Relaxed surfaces of CaLaZn10 (P6/mmm)

Miller indices refer to the conventional cell with roughly a = 5.4 Å, c = 8.4 Å. A slab's termination, or an adsorbate's site, needn't be the most stable one. Unless it was free, the lattice is the bulk crystal's, which may come from another functional.

A (10-10) slab (3 Ca, 3 La and 30 Zn atoms), relaxed in r2SCAN with the first 12 atoms held:
36
Lattice="5.3851 0 0 0 8.3505 0 0 0 28.0763" pbc="T T F"
Ca 2.693 0 12.484
Zn 0 2.067 12.484
La 2.693 4.175 12.484
Zn 0 6.283 12.484
Zn 0 0 14.038
Zn 0 4.175 14.038
Zn 1.346 2.067 14.815
Zn 4.039 2.067 14.815
Zn 1.346 6.283 14.815
Zn 4.039 6.283 14.815
Zn 2.693 0 15.593
Zn 2.693 4.175 15.593
La 0 4.175 7.837
Ca 0 0 7.857
Zn 2.693 2.087 7.891
Zn 2.693 6.263 7.891
Zn 2.693 4.175 9.339
Zn 2.693 0 9.379
Zn 1.319 2.063 10.146
Zn 4.067 2.063 10.146
Zn 1.319 6.288 10.146
Zn 4.067 6.288 10.146
Zn 0 4.175 10.933
Zn 0 0 10.994
Ca 0 0 17.145
Zn 2.693 2.108 17.176
La 0 4.175 17.176
Zn 2.693 6.243 17.176
Zn 2.693 4.175 19.274
Zn 1.325 2.042 19.419
Zn 4.06 2.042 19.419
Zn 1.325 6.308 19.419
Zn 4.06 6.308 19.419
Zn 2.693 0 19.976
Zn 0 4.175 20.141
Zn 0 0 20.157

A (10-10) slab (3 Ca, 3 La and 30 Zn atoms), relaxed in r2SCAN with the first 14 atoms held:
36
Lattice="5.3851 0 0 0 8.3505 0 0 0 29.6308" pbc="T T F"
Zn 0 0 12.484
Zn 0 4.175 12.484
Zn 1.346 2.067 13.261
Zn 4.039 2.067 13.261
Zn 1.346 6.283 13.261
Zn 4.039 6.283 13.261
Zn 2.693 0 14.038
Zn 2.693 4.175 14.038
Ca 0 0 15.593
Zn 2.693 2.067 15.593
La 0 4.175 15.593
Zn 2.693 6.283 15.593
Zn 2.693 0 17.147
Zn 2.693 4.175 17.147
Zn 2.693 0 7.905
Zn 0 0 8.103
Zn 1.375 2.067 8.716
Zn 4.01 2.067 8.716
Zn 1.375 6.283 8.716
Zn 4.01 6.283 8.716
Zn 0 4.175 9.115
La 2.693 4.175 10.832
Ca 2.693 0 10.933
Zn 0 2.091 10.96
Zn 0 6.26 10.96
Zn 1.36 2.057 17.956
Zn 4.025 2.057 17.956
Zn 1.36 6.294 17.956
Zn 4.025 6.294 17.956
Zn 0 4.175 18.66
Zn 0 0 18.77
Zn 0 2.095 20.237
La 2.693 4.175 20.249
Zn 0 6.255 20.237
Ca 2.693 0 20.269
Zn 0 4.175 21.683

A (10-11) slab (6 Ca, 6 La and 60 Zn atoms), relaxed in r2SCAN:
72
Lattice="9.9363 0 0 -2.9185 10.3671 0 0 0 27.855" pbc="T T F"
Ca 6.921 10.338 7.999
Zn 2.097 9.015 8.393
Zn 3.489 3.766 8.544
Zn -0.502 8.4 8.847
Zn 6.727 0.516 8.885
Zn 1.018 2.936 8.855
Zn 4.526 8.244 8.898
Zn 5.868 2.892 8.951
Zn 5.028 5.769 8.964
Zn 8.415 2.525 9.108
Zn 7.034 7.409 9.092
La 1.906 6.185 9.596
La 3.469 0.935 9.752
Zn 7.168 4.816 10.101
Zn 5.483 9.933 10.642
Zn 0.242 1.457 10.874
Zn -0.44 4.059 10.878
Zn 4.589 4.083 10.924
Zn -1.197 6.678 10.89
Zn -1.961 9.243 10.869
Zn 3.034 9.223 10.894
Zn 2.081 3.433 11.174
Zn 0.592 8.52 11.249
Ca 7.014 2.034 11.92
Ca 5.598 7.097 11.878
Zn 2.075 0.558 12.536
Zn 0.645 5.799 12.479
Zn 3.827 2.454 12.884
Zn 8.025 5.044 12.851
Zn 3.081 5.08 12.92
Zn 2.358 7.654 12.947
Zn 1.642 10.253 12.922
Zn 6.578 10.255 12.934
Zn 4.132 9.527 13.215
Zn 5.529 4.363 13.3
La 0.611 2.983 13.89
La -0.889 8.127 13.965
Zn 5.525 1.584 14.64
Zn 4.129 6.747 14.554
Zn 3.08 0.855 14.921
Zn 8.016 0.858 14.933
Zn 7.3 3.457 14.908
Zn 6.577 6.03 14.935
Zn 1.633 6.066 15.004
Zn 5.831 8.656 14.971
Zn 0.566 0.186 15.319
Zn -0.923 5.312 15.376
Ca 2.644 9.076 15.935
Ca 4.06 4.013 15.977
Zn 9.065 2.591 16.606
Zn 7.577 7.677 16.681
Zn 5.069 7.027 16.931
Zn 1.683 1.867 16.986
Zn 6.624 1.888 16.961
Zn 0.918 4.433 16.965
Zn 0.162 7.052 16.977
Zn -0.52 9.653 16.981
Zn 4.175 1.177 17.212
Zn 2.49 6.294 17.754
La 6.189 10.175 18.103
La 7.752 4.926 18.259
Zn 1.243 8.585 18.747
Zn 2.624 3.701 18.763
Zn 4.63 5.341 18.89
Zn 3.79 8.218 18.904
Zn 5.849 0.227 18.97
Zn 0.223 2.71 19.008
Zn 5.132 2.866 18.957
Zn -1.296 8.174 19
Zn 6.169 7.344 19.311
Zn 7.561 2.095 19.462
Ca 2.737 0.773 19.855

A (11-22) slab (5 Ca, 5 La and 50 Zn atoms), relaxed in r2SCAN:
60
Lattice="9.3272 0 0 0 9.9363 0 0 0 26.9318" pbc="T T F"
Zn 0 3.668 8.242
Zn 3.234 0.569 8.751
Zn 6.094 0.569 8.751
La 0 0.5 8.883
Zn 2.272 2.989 8.908
Zn 7.055 2.989 8.908
Ca 4.664 5.571 8.894
Zn 1.567 5.55 8.961
Zn 7.76 5.55 8.961
Zn 2.361 8.028 8.991
Zn 6.966 8.028 8.991
Zn 4.664 2.366 9.926
Zn 0 7.317 10.006
La 4.664 9.078 11.124
Zn 2.305 1.613 11.171
Zn 7.022 1.613 11.171
Zn 3.125 4.065 11.151
Zn 6.202 4.065 11.151
Zn 2.37 6.573 11.201
Zn 6.957 6.573 11.201
Zn 1.53 9.091 11.232
Zn 7.798 9.091 11.232
Ca 0 4.127 11.32
Zn 0 0.931 12.342
Zn 4.664 5.793 12.326
Zn 2.365 0.189 13.479
Zn 6.962 0.189 13.479
Zn 1.606 2.64 13.466
Ca 4.664 2.64 13.466
Zn 7.721 2.64 13.466
Zn 2.365 5.092 13.452
Zn 6.962 5.092 13.452
La 0 7.608 13.466
Zn 3.165 7.608 13.466
Zn 6.163 7.608 13.466
Zn 0 4.349 14.59
Zn 4.664 9.424 14.606
Ca 0 1.153 15.612
Zn 1.53 6.125 15.699
Zn 7.798 6.125 15.699
Zn 2.37 8.644 15.731
Zn 6.957 8.644 15.731
Zn 3.125 1.215 15.781
Zn 6.202 1.215 15.781
Zn 2.305 3.667 15.761
Zn 7.022 3.667 15.761
La 4.664 6.139 15.808
Zn 0 7.899 16.926
Zn 4.664 2.914 17.006
Zn 2.361 7.189 17.941
Zn 6.966 7.189 17.941
Zn 2.272 2.292 18.024
Zn 7.055 2.292 18.024
La 0 4.78 18.049
Ca 4.664 9.646 18.038
Zn 1.567 9.666 17.971
Zn 7.76 9.666 17.971
Zn 3.234 4.711 18.181
Zn 6.094 4.711 18.181
Zn 0 1.612 18.69

A (0001) slab (2 Ca, 2 La and 20 Zn atoms), relaxed in r2SCAN with the first 12 atoms held:
24
Lattice="5.3851 0 0 -2.6925 4.6636 0 0 0 30.2329" pbc="T T F"
Zn 2.693 0 11.954
Zn -1.346 2.332 11.954
Zn 1.346 2.332 11.954
La 0 0 14.062
Zn 2.693 1.555 14.062
Zn 0 3.109 14.062
Zn 2.693 0 16.171
Zn -1.346 2.332 16.171
Zn 1.346 2.332 16.171
Ca 0 0 18.238
Zn 2.693 1.555 18.238
Zn 0 3.109 18.238
Zn 2.693 0 7.7
Zn -1.346 2.332 7.7
Zn 1.346 2.332 7.7
Ca 0 0 9.871
Zn 2.693 1.555 9.851
Zn 0 3.109 9.851
Zn 2.693 0 20.318
Zn -1.346 2.332 20.318
Zn 1.346 2.332 20.318
La 0 0 22.431
Zn 2.693 1.555 22.457
Zn 0 3.109 22.457

A (11-20) slab (4 Ca, 4 La and 40 Zn atoms), relaxed in r2SCAN:
48
Lattice="8.3505 0 0 0 9.3272 0 0 0 26.4101" pbc="T T F"
Zn 6.204 2.385 8.097
Zn 6.204 6.942 8.097
Zn 4.07 1.437 8.965
Zn 4.07 7.891 8.965
La 4.215 4.664 9.079
Zn 8.338 1.486 9.154
Ca 8.253 4.664 9.151
Zn 8.338 7.841 9.154
Zn 6.254 0 9.321
Zn 2.016 0 9.482
Zn 2.071 2.385 10.359
Zn 2.071 6.942 10.359
Zn 6.268 2.307 10.662
Zn 6.268 7.02 10.662
Zn 2.049 4.664 11.667
Zn 4.145 3.149 11.796
Zn 6.28 4.664 11.82
Zn 4.145 6.179 11.796
La 4.243 0 11.858
Ca 8.317 0 11.938
Zn 0.019 3.092 11.859
Zn 0.019 6.235 11.859
Zn 2.084 2.27 13.112
Zn 2.084 7.057 13.112
Zn 6.267 2.394 13.298
Zn 6.267 6.933 13.298
Ca 0.034 4.664 14.472
Zn 2.07 0 14.59
Zn 4.206 1.515 14.614
Zn 8.332 1.571 14.551
La 4.108 4.664 14.552
Zn 4.206 7.812 14.614
Zn 8.332 7.756 14.551
Zn 6.302 0 14.743
Zn 2.082 2.356 15.748
Zn 2.082 6.971 15.748
Zn 6.279 2.278 16.051
Zn 6.279 7.049 16.051
Zn 6.335 4.664 16.928
Zn 2.097 4.664 17.089
Ca 0.098 0 17.259
La 4.136 0 17.331
Zn 0.012 3.178 17.256
Zn 0.012 6.149 17.256
Zn 4.281 3.227 17.446
Zn 4.281 6.1 17.446
Zn 2.146 2.278 18.313
Zn 2.146 7.049 18.313

A (20-21) slab (5 Ca, 5 La and 50 Zn atoms), relaxed in r2SCAN with the first 24 atoms held:
60
Lattice="5.3851 0 0 2.6925 17.3399 0 0 0 26.4951" pbc="T T F"
Ca 5.385 16.086 11.189
Zn 2.693 11.646 11.563
Zn 5.385 0.737 11.745
Zn 4.039 9.407 11.745
Zn 6.731 9.407 11.745
Zn 5.385 7.207 11.937
La 2.693 2.767 12.312
Zn 2.693 15.668 12.686
Zn 5.385 4.798 12.879
Zn 4.039 13.468 12.879
Zn 6.731 13.468 12.879
Zn 5.385 11.228 13.06
Ca 2.693 6.789 13.435
Zn 5.385 2.349 13.809
Zn 1.346 0.11 13.991
Zn 4.039 0.11 13.991
Zn 5.385 8.779 13.991
Zn 5.385 15.249 14.183
La 2.693 10.81 14.558
Zn 5.385 6.37 14.932
Zn 1.346 4.17 15.125
Zn 4.039 4.17 15.125
Zn 5.385 12.84 15.125
Zn 2.693 1.931 15.306
La 5.385 4.085 7.947
Zn 5.387 16.823 8.312
Zn 2.691 5.918 8.451
Zn 2.694 12.435 8.538
Zn 4.077 14.598 8.498
Zn 6.696 14.597 8.499
Zn 2.693 16.747 8.594
Ca 5.385 7.973 8.942
Zn 2.693 3.512 9.239
Zn 1.35 1.35 9.505
Zn 4.037 1.351 9.504
Zn 2.695 10.061 9.513
La 5.386 12.05 10.008
Zn 2.692 7.647 10.379
Zn 1.325 5.421 10.63
Zn 4.06 5.422 10.63
Zn 2.693 14.094 10.669
Zn 5.386 3.162 10.817
Ca 2.692 14.87 15.679
Zn 1.335 8.169 16.16
Zn 4.049 8.169 16.161
Zn 5.385 16.827 16.201
Zn 2.692 5.914 16.483
Zn 5.385 10.326 16.46
La 5.384 1.55 16.828
Zn 3.998 12.295 17.299
Zn 6.77 12.295 17.301
Zn 2.692 3.527 17.371
Zn 2.69 10.06 17.569
Ca 5.385 5.538 17.883
Zn 5.384 14.231 18.168
Zn 2.691 1.178 18.333
Zn 2.692 7.67 18.3
Zn 3.995 16.366 18.378
Zn 6.774 16.366 18.377
Zn 2.691 14.134 18.548

A (11-21) slab (5 Ca, 5 La and 50 Zn atoms), relaxed in r2SCAN with the first 21 atoms held:
60
Lattice="9.3272 0 0 4.6636 8.7739 0 0 0 28.4404" pbc="T T F"
Zn 1.555 1.495 12.298
La 4.664 1.495 12.298
Zn 7.773 1.495 12.298
Zn 9.327 3.501 12.945
Zn 6.995 7.849 12.933
Zn 11.659 7.849 12.933
Ca 4.664 5.469 13.58
Zn 7.773 5.469 13.58
Zn 10.882 5.469 13.58
Zn 2.332 3.088 14.227
Zn 6.995 3.088 14.227
Zn 9.327 7.436 14.214
Zn 3.109 0.669 14.861
Zn 6.218 0.669 14.861
La 9.327 0.669 14.861
Zn 4.664 2.675 15.508
Zn 6.995 7.023 15.495
Zn 11.659 7.023 15.495
Zn 3.109 4.642 16.142
Zn 6.218 4.642 16.142
Ca 9.327 4.642 16.142
Zn 9.327 5.134 8.211
Ca 4.664 6.96 8.523
Zn 7.773 7.062 8.645
Zn 10.881 7.062 8.645
Zn 7.042 4.629 9.108
Zn 11.612 4.629 9.108
Zn 4.664 0.171 9.362
Zn 3.251 2.343 9.56
Zn 6.076 2.343 9.56
La 9.327 2.336 9.703
Zn 2.252 -0.001 10.282
Zn 7.075 -0.001 10.282
Zn 4.664 4.351 10.38
Zn 6.258 6.288 11.028
Zn 12.396 6.288 11.028
Ca 9.327 6.261 11.168
Zn 4.664 8.278 11.577
Zn 2.331 3.881 11.66
Zn 6.996 3.881 11.66
Zn 2.327 2.307 16.834
Zn 7 2.307 16.834
Zn 4.664 6.571 16.861
Zn 6.193 8.607 17.416
Zn 12.462 8.607 17.416
La 9.327 8.625 17.475
Zn 7.039 6.224 17.961
Zn 11.616 6.224 17.961
Zn 9.327 1.835 18.096
Ca 4.664 3.815 18.839
Zn 7.895 3.774 19.003
Zn 10.76 3.774 19.003
Zn 9.327 5.914 19.231
Zn 2.345 1.418 19.318
Zn 6.982 1.418 19.318
La 4.664 7.869 20.023
Zn 7.926 7.978 20.198
Zn 10.729 7.978 20.198
Zn 6.941 5.67 20.442
Zn 11.713 5.67 20.442

A (11-23) slab (6 Ca, 6 La and 60 Zn atoms), relaxed in r2SCAN with the first 30 atoms held:
72
Lattice="9.3272 0 0 4.6636 11.618 0 0 0 26.7821" pbc="T T F"
Zn 2.332 5.452 11.221
Zn 6.995 5.452 11.221
Zn 4.664 11.232 11.192
Ca 4.664 7.874 11.691
Zn 7.773 7.874 11.691
Zn 10.882 7.874 11.691
Zn 4.664 4.516 12.189
Zn 6.995 10.296 12.16
Zn 11.659 10.296 12.16
Zn 1.555 1.129 12.658
La 4.664 1.129 12.658
Zn 7.773 1.129 12.658
Zn 9.327 9.36 13.128
Zn 2.332 3.58 13.156
Zn 6.995 3.58 13.156
Zn 3.109 6.002 13.626
Zn 6.218 6.002 13.626
Ca 9.327 6.002 13.626
Zn 9.327 2.644 14.124
Zn 6.995 8.424 14.095
Zn 11.659 8.424 14.095
La 4.664 10.875 14.593
Zn 7.773 10.875 14.593
Zn 10.882 10.875 14.593
Zn 2.332 1.708 15.092
Zn 6.995 1.708 15.092
Zn 4.664 7.488 15.063
Ca 4.664 4.13 15.561
Zn 7.773 4.13 15.561
Zn 10.882 4.13 15.561
Zn 3.308 0.088 7.908
Zn 6.019 0.088 7.908
Ca 9.327 0.156 7.95
Zn 2.282 2.469 8.358
Zn 7.045 2.469 8.358
Zn 4.664 8.127 8.625
La 4.664 4.855 8.705
Zn 7.907 4.907 8.655
Zn 10.748 4.907 8.655
Zn 4.664 1.675 9.315
Zn 6.913 7.212 9.254
Zn 11.742 7.212 9.254
Zn 6.304 9.747 9.64
Zn 12.351 9.747 9.64
Ca 9.327 9.69 9.759
Zn 2.278 0.571 10.232
Zn 7.05 0.571 10.232
Zn 9.327 6.407 10.198
La 9.327 3.015 10.701
Zn 3.097 3.059 10.763
Zn 6.23 3.059 10.763
Zn 4.664 0.745 16.123
Zn 6.986 6.57 16.078
Zn 11.668 6.57 16.078
Zn 6.195 9 16.418
Zn 12.459 9 16.418
La 9.327 9.03 16.645
Zn 9.327 5.562 17.092
Zn 6.924 11.516 17.124
Zn 11.731 11.516 17.124
Zn 3.139 2.281 17.521
Zn 6.188 2.281 17.521
Ca 9.327 2.228 17.563
Zn 2.388 4.764 18.007
Zn 6.939 4.764 18.007
Zn 4.664 10.569 18.028
La 4.664 7.192 18.502
Zn 4.664 3.999 18.624
Zn 7.93 7.073 18.665
Zn 10.725 7.073 18.665
Zn 6.867 9.477 18.829
Zn 11.787 9.477 18.829

A (20-23) slab (6 Ca, 6 La and 60 Zn atoms), relaxed in r2SCAN with the first 26 atoms held:
72
Lattice="5.3851 0 0 2.6925 21.7868 0 0 0 26.0669" pbc="T T F"
Ca 2.693 15.797 11.097
Zn 2.693 20.994 11.395
Zn 5.385 1.822 11.557
Zn 4.039 12.715 11.557
Zn 6.731 12.715 11.557
Zn 5.385 4.405 11.693
La 5.385 9.602 11.991
Zn 5.385 14.799 12.289
Zn 1.346 6.488 12.424
Zn 4.039 6.488 12.424
Zn 5.385 17.382 12.424
Zn 5.385 19.996 12.587
Ca 2.693 3.406 12.885
Zn 2.693 8.604 13.182
Zn 1.346 0.324 13.345
Zn 4.039 0.324 13.345
Zn 2.693 11.218 13.345
Zn 2.693 13.801 13.48
La 2.693 18.998 13.778
Zn 5.385 2.408 14.076
Zn 5.385 4.991 14.212
Zn 4.039 15.884 14.212
Zn 6.731 15.884 14.212
Zn 5.385 7.605 14.374
Ca 5.385 12.802 14.672
Zn 5.385 18 14.97
Zn 2.688 2.353 7.904
Zn 2.694 4.925 8.023
Zn 2.694 7.442 8.129
Zn 6.699 15.85 8.349
Zn 4.073 15.851 8.352
La 2.694 12.795 8.502
Zn 2.692 18.012 8.589
Zn 5.387 1.318 8.67
Zn 5.386 18.027 8.72
Zn 2.694 20.52 8.843
Zn 1.319 9.45 8.865
Zn 4.065 9.455 8.863
Ca 5.386 6.409 9.249
Zn 5.387 11.567 9.474
Zn 5.387 14.115 9.691
Zn 1.313 3.29 9.795
Zn 4.07 3.286 9.794
La 2.693 0.177 10.095
Zn 2.694 5.369 10.551
Zn 2.693 7.973 10.655
Zn 2.692 10.657 10.734
Zn 4.014 18.819 10.712
Zn 6.756 18.82 10.712
Zn 1.346 9.703 15.146
Zn 4.038 9.704 15.144
Zn 5.383 20.636 15.115
Zn 2.692 1.446 15.211
La 2.693 6.593 15.599
Zn 2.693 11.808 15.821
Zn 1.305 3.526 15.999
Zn 4.079 3.526 16
Zn 2.692 14.48 16.127
Zn 2.692 17.04 16.246
Ca 5.384 0.411 16.526
Zn 5.384 8.173 16.926
Zn 4.016 19.158 16.917
Zn 6.756 19.16 16.914
Zn 5.385 5.584 17.088
Zn 5.385 10.744 17.151
La 5.385 15.941 17.295
Zn 4.099 12.919 17.631
Zn 6.672 12.919 17.632
Zn 2.691 1.92 17.739
Zn 5.384 21.17 17.659
Zn 2.69 4.532 17.856
Ca 2.692 9.735 18.085

A (11-24) slab (7 Ca, 7 La and 70 Zn atoms), relaxed in r2SCAN:
84
Lattice="9.3272 0 0 0 13.6281 0 0 0 27.2212" pbc="T T F"
Zn 2.18 0.279 8.016
Zn 7.147 0.279 8.016
Zn 3.268 2.606 8.463
Zn 6.06 2.606 8.463
La 0 2.513 8.656
Ca 0 9.502 8.735
Zn 0 12.713 8.655
Zn 3.323 9.338 8.775
Zn 6.004 9.338 8.775
Zn 0 5.778 8.934
Zn 2.239 4.768 9.416
Zn 7.088 4.768 9.416
Zn 2.253 11.665 9.41
Zn 7.074 11.665 9.41
Zn 1.651 7.262 10.104
Zn 7.676 7.262 10.104
La 4.664 0.412 10.211
Zn 4.664 3.831 10.23
Ca 4.664 7.152 10.3
Zn 4.664 10.778 10.36
Zn 1.503 0.39 10.506
Zn 7.824 0.39 10.506
Zn 2.341 2.721 11.115
Zn 6.986 2.721 11.115
Zn 2.294 9.577 11.128
Zn 7.033 9.577 11.128
Zn 3.111 5.076 11.861
Zn 6.216 5.076 11.861
Zn 0 8.45 11.872
Zn 0 1.773 12.032
Ca 0 5.14 12.008
La 0 11.855 12.032
Zn 3.084 11.996 11.978
Zn 6.243 11.996 11.978
Zn 2.326 7.419 12.695
Zn 7.001 7.419 12.695
Zn 2.373 0.673 12.892
Zn 6.954 0.673 12.892
Zn 4.664 6.358 13.538
Zn 1.586 2.989 13.611
Ca 4.664 2.989 13.611
Zn 7.741 2.989 13.611
Zn 1.58 9.803 13.611
La 4.664 9.803 13.611
Zn 7.747 9.803 13.611
Zn 4.664 13.248 13.683
Zn 2.373 5.305 14.329
Zn 6.954 5.305 14.329
Zn 2.326 12.187 14.527
Zn 7.001 12.187 14.527
Ca 0 0.838 15.213
Zn 0 4.205 15.189
Zn 3.084 7.61 15.244
Zn 6.243 7.61 15.244
La 0 7.751 15.19
Zn 0 11.156 15.349
Zn 3.111 0.902 15.36
Zn 6.216 0.902 15.36
Zn 2.341 3.257 16.106
Zn 6.986 3.257 16.106
Zn 2.294 10.029 16.093
Zn 7.033 10.029 16.093
Zn 1.503 5.588 16.715
Zn 7.824 5.588 16.715
Zn 4.664 8.828 16.861
Ca 4.664 12.454 16.922
Zn 4.664 2.146 16.991
La 4.664 5.565 17.011
Zn 1.651 12.343 17.117
Zn 7.676 12.343 17.117
Zn 2.239 1.209 17.805
Zn 7.088 1.209 17.805
Zn 2.253 7.941 17.812
Zn 7.074 7.941 17.812
Zn 0 0.2 18.287
Zn 3.323 10.268 18.446
Zn 6.004 10.268 18.446
Ca 0 10.104 18.486
La 0 3.464 18.565
Zn 0 6.893 18.566
Zn 3.268 3.371 18.758
Zn 6.06 3.371 18.758
Zn 2.18 5.698 19.205
Zn 7.147 5.698 19.205

A (21-30) slab (6 Ca, 6 La and 60 Zn atoms), relaxed in r2SCAN with the first 28 atoms held:
72
Lattice="8.3505 0 0 0 14.2475 0 0 0 26.216" pbc="T T F"
Ca 0 1.018 11.345
La 4.175 1.018 11.345
Zn 2.067 8.141 11.345
Zn 6.283 8.141 11.345
Zn 0 12.212 11.933
Zn 4.175 12.212 11.933
Zn 2.067 3.562 12.227
Zn 6.283 3.562 12.227
Zn 2.067 10.686 12.227
Zn 6.283 10.686 12.227
Zn 0 9.159 12.52
Zn 4.175 9.159 12.52
Ca 0 6.106 13.108
La 4.175 6.106 13.108
Zn 2.067 13.23 13.108
Zn 6.283 13.23 13.108
Zn 0 3.053 13.696
Zn 4.175 3.053 13.696
Zn 2.067 1.527 13.989
Zn 6.283 1.527 13.989
Zn 2.067 8.65 13.989
Zn 6.283 8.65 13.989
Zn 0 0 14.283
Zn 4.175 0 14.283
Zn 2.067 4.071 14.871
Zn 6.283 4.071 14.871
Ca 0 11.194 14.871
La 4.175 11.194 14.871
Ca 0.006 5.253 8
La 4.186 5.259 7.96
Zn 2.127 12.26 8.066
Zn 4.197 2.016 8.417
Zn 0.004 2.043 8.531
Zn 2.081 7.573 8.757
Zn 6.27 7.577 8.766
Zn 4.255 13.357 8.755
Zn 2.084 0.627 8.862
Zn 8.348 13.344 8.914
Zn 6.305 0.625 8.979
Zn 2.1 3.158 9.371
Zn 6.264 3.182 9.37
Ca 0.043 10.184 9.478
La 4.17 10.224 9.464
Zn 0 7.215 10.228
Zn 4.174 7.219 10.212
Zn 6.279 12.673 10.369
Zn 2.06 5.547 10.467
Zn 6.288 5.564 10.476
Zn 2.074 12.75 10.561
Zn -0.001 4.012 10.802
Zn 4.176 4.049 10.761
Zn 6.27 13.687 15.644
Zn 2.074 6.645 15.657
Zn 6.276 6.651 15.674
Zn 2.066 13.798 15.829
Zn 4.175 8.012 15.897
Zn 8.346 8.011 15.907
Zn 8.345 5.295 16.227
Zn 4.183 5.406 16.41
Zn 2.072 9.211 16.554
Zn 6.267 9.226 16.567
La 4.174 2.104 16.681
Ca 8.336 2.082 16.684
Zn 2.042 11.668 17.252
Zn 8.338 13.182 17.278
Zn 6.274 4.418 17.38
Zn 2.076 4.488 17.366
Zn 6.265 11.663 17.387
Zn 4.098 13.215 17.394
Zn 8.347 10.203 17.626
Zn 4.156 10.21 17.654
Zn 6.22 0.084 18.1

A (20-21) slab (10 Ca, 10 La and 100 Zn atoms), relaxed in r2SCAN:
120
Lattice="10.7701 0 0 2.6925 17.3399 0 0 0 26.8694" pbc="T T F"
La 10.772 3.971 8.002
Zn 5.369 16.802 8.29
Zn 10.785 16.807 8.288
Zn 2.453 5.942 8.53
Zn 8.325 5.943 8.532
Zn 8.101 12.393 8.548
Zn 4.081 14.575 8.542
Zn 6.712 14.558 8.492
Zn 9.448 14.566 8.501
Zn 8.074 16.704 8.521
Zn 2.672 12.42 8.578
Zn 12.064 14.58 8.554
Zn 2.692 16.73 8.805
Ca 5.388 8.001 9.045
Ca 10.769 8.032 8.961
Zn 2.948 3.568 9.1
Zn 7.829 3.567 9.109
Zn 4.044 1.271 9.505
Zn 6.725 1.271 9.504
Zn 1.404 1.421 9.458
Zn 9.364 1.422 9.459
Zn 2.688 10.077 9.556
Zn 8.083 10.073 9.564
La 5.392 12.031 10.011
La 10.764 12.06 10.125
Zn 5.387 3.359 10.19
Zn 2.702 7.659 10.382
Zn 8.07 7.655 10.387
Zn 4.03 5.475 10.65
Zn 1.307 5.372 10.728
Zn 9.458 5.369 10.737
Zn 6.745 5.47 10.658
Zn 2.699 14.067 10.712
Zn 8.071 14.067 10.702
Zn 10.768 3.107 10.917
Ca 5.387 16.056 11.176
Ca 10.772 16.066 11.176
Zn 10.774 0.614 11.599
Zn 5.383 0.712 11.681
Zn 2.716 11.641 11.664
Zn 8.05 11.638 11.676
Zn 4.049 9.392 11.762
Zn 6.723 9.388 11.766
Zn 9.422 9.414 11.761
Zn 12.115 9.419 11.752
Zn 5.385 7.2 12.042
Zn 10.769 7.207 11.965
La 2.801 2.765 12.175
La 7.967 2.761 12.189
Zn 8.086 15.649 12.701
Zn 2.683 15.653 12.709
Zn 5.384 4.722 12.799
Zn 10.767 4.77 12.925
Zn 4.046 13.468 12.93
Zn 6.725 13.466 12.939
Zn 12.116 13.453 12.947
Zn 5.391 11.245 13.022
Zn 9.421 13.449 12.958
Zn 10.766 11.242 13.17
Ca 2.676 6.788 13.431
Ca 8.094 6.789 13.438
Zn 10.774 2.335 13.699
Zn 5.379 2.332 13.847
Zn 1.349 0.128 13.912
Zn 4.045 0.111 13.93
Zn 6.724 0.109 13.939
Zn 9.425 0.125 13.922
Zn 10.773 8.807 13.944
Zn 5.386 8.856 14.07
Zn 5.376 15.268 14.169
Zn 10.779 15.264 14.16
La 2.803 10.816 14.68
La 7.969 10.812 14.695
Zn 5.385 6.377 14.828
Zn 10.771 6.37 14.905
Zn 1.348 4.163 15.108
Zn 4.047 4.19 15.104
Zn 6.721 4.186 15.107
Zn 9.425 4.158 15.118
Zn 2.72 1.939 15.193
Zn 8.054 1.936 15.206
Zn 5.387 12.865 15.189
Zn 10.766 12.963 15.27
Ca 2.69 14.851 15.693
Ca 8.076 14.861 15.693
Zn 10.772 10.471 15.952
Zn 1.312 8.208 16.132
Zn 9.463 8.205 16.141
Zn 4.025 8.107 16.212
Zn 6.74 8.102 16.219
Zn 5.391 16.85 16.168
Zn 10.763 16.85 16.157
Zn 2.7 5.922 16.482
Zn 8.068 5.918 16.488
La 10.777 1.517 16.745
Zn 5.383 10.218 16.679
La 5.378 1.546 16.858
Zn 2.687 3.504 17.305
Zn 8.083 3.5 17.313
Zn 9.366 12.156 17.412
Zn 12.176 12.155 17.411
Zn 4.045 12.306 17.366
Zn 6.726 12.306 17.365
Ca 5.382 5.576 17.824
Zn 2.941 10.011 17.76
Zn 7.822 10.009 17.769
Ca 10.771 5.545 17.909
Zn 10.771 14.187 18.065
Zn 2.67 1.184 18.321
Zn 8.098 1.158 18.291
Zn 2.445 7.634 18.337
Zn 8.317 7.635 18.339
Zn 5.388 14.213 18.348
Zn 9.382 16.342 18.328
Zn 12.169 16.337 18.316
Zn 4.015 16.351 18.368
Zn 6.751 16.359 18.377
Zn 2.677 14.11 18.581
Zn 8.094 14.115 18.579
La 10.769 9.607 18.867
